Relaxed surfaces of MgCr2O4 (Fd-3m)

Miller indices refer to the conventional cell with roughly a = 8.3 Å. A slab's termination, or an adsorbate's site, needn't be the most stable one. Unless it was free, the lattice is the bulk crystal's, which may come from another functional.

A (110) slab (32 Cr, 16 Mg and 64 O atoms, net moment 6 μB), relaxed in r2SCAN+U with the first 34 atoms held:
112
Lattice="8.3748 0 0 0 11.782 0 0 0 26.102" pbc="T T F"
Cr 3.912 0.05 5.775
Cr 0.269 8.782 5.774
O 2.101 0.032 5.993
O 2.08 8.803 5.993
O 2.28 3.067 6.13
O 1.902 5.768 6.128
Cr 2.091 4.419 7.129
O 4.149 1.339 7.307
Cr 2.035 1.525 7.332
Cr 2.147 7.311 7.332
O 0.032 7.498 7.304
O 0.08 10.168 7.301
Cr 2.09 10.309 7.29
O 4.101 10.45 7.3
O 0.127 1.609 7.467
O 4.054 7.227 7.468
O 0.277 4.339 7.561
O 3.904 4.496 7.563
Mg 7.608 0.015 7.725
Mg 4.973 2.973 7.727
Mg 7.585 5.863 7.729
Mg 4.947 8.821 7.725
O 2.022 2.909 8.748
O 2.158 5.926 8.746
O 1.996 8.848 8.669
O 2.185 11.769 8.669
Cr 4.171 0.015 8.793
Cr 0.01 8.821 8.793
Cr 0.068 2.94 8.853
Cr 4.113 5.895 8.853
O 6.404 2.975 8.993
O 6.151 5.86 8.993
O 6.392 8.839 8.965
O 6.163 11.777 8.965
Mg 1.085 0.018 10.312
O 4.284 1.357 10.279
Cr 6.286 1.481 10.323
Cr 6.269 7.354 10.32
O 8.272 7.476 10.276
Mg 3.097 8.819 10.311
O 8.281 10.202 10.258
Cr 6.278 10.309 10.323
O 4.275 10.415 10.257
O 8.269 1.586 10.379
Mg 3.11 2.954 10.358
O 8.271 4.306 10.383
Cr 6.277 4.416 10.368
O 4.284 4.527 10.379
Mg 1.069 5.879 10.356
O 4.287 7.251 10.374
O 6.391 8.834 11.649
O 6.166 0 11.652
O 6.382 2.927 11.694
O 6.171 5.907 11.689
Cr 8.364 2.959 11.838
Cr 4.19 5.877 11.831
Cr 0.003 8.843 11.764
Cr 4.178 11.771 11.767
O 2.193 0.016 11.912
O 2.205 5.888 11.95
O 1.985 8.82 11.906
O 1.976 2.947 11.956
O 4.08 1.36 13.224
O 0.102 7.467 13.22
O 0.096 10.191 13.222
Cr 2.091 10.307 13.234
O 4.084 10.421 13.22
Cr 2.097 1.465 13.283
O 0.094 1.59 13.319
Mg 5.272 2.925 13.292
Cr 2.093 4.419 13.28
O 4.094 4.521 13.342
Mg 7.27 5.911 13.288
O 4.089 7.248 13.309
Cr 2.086 7.37 13.271
Mg 5.258 8.844 13.252
Mg 7.304 11.774 13.251
O 0.088 4.32 13.356
O 1.977 2.954 14.638
O 2.215 5.895 14.636
O 1.967 8.851 14.604
O 2.208 11.755 14.606
Cr 8.308 8.84 14.74
Cr 4.234 0.005 14.754
Cr 8.358 2.923 14.811
Cr 4.215 5.914 14.796
O 6.215 0.041 14.869
O 6.373 2.976 14.93
O 6.181 5.903 14.94
O 6.357 8.809 14.858
Mg 0.743 5.872 15.828
Mg 3.419 2.948 15.885
Mg 3.391 8.851 15.88
Mg 0.806 11.733 15.919
O 4.424 10.384 16.046
O 4.304 1.35 16.128
O 8.195 7.454 16.115
O 8.157 10.187 16.068
O 4.293 7.239 16.249
Cr 6.214 1.435 16.288
O 8.34 1.597 16.297
O 8.29 4.263 16.306
Cr 6.292 4.432 16.304
O 4.268 4.579 16.319
Cr 6.378 7.501 16.346
Cr 6.266 10.408 16.36
O 6.142 8.787 17.453
O 6.397 11.694 17.489
O 6.291 2.937 17.61
O 6.309 5.958 17.595
Cr 8.1 2.869 17.832
Cr 4.496 5.917 17.815
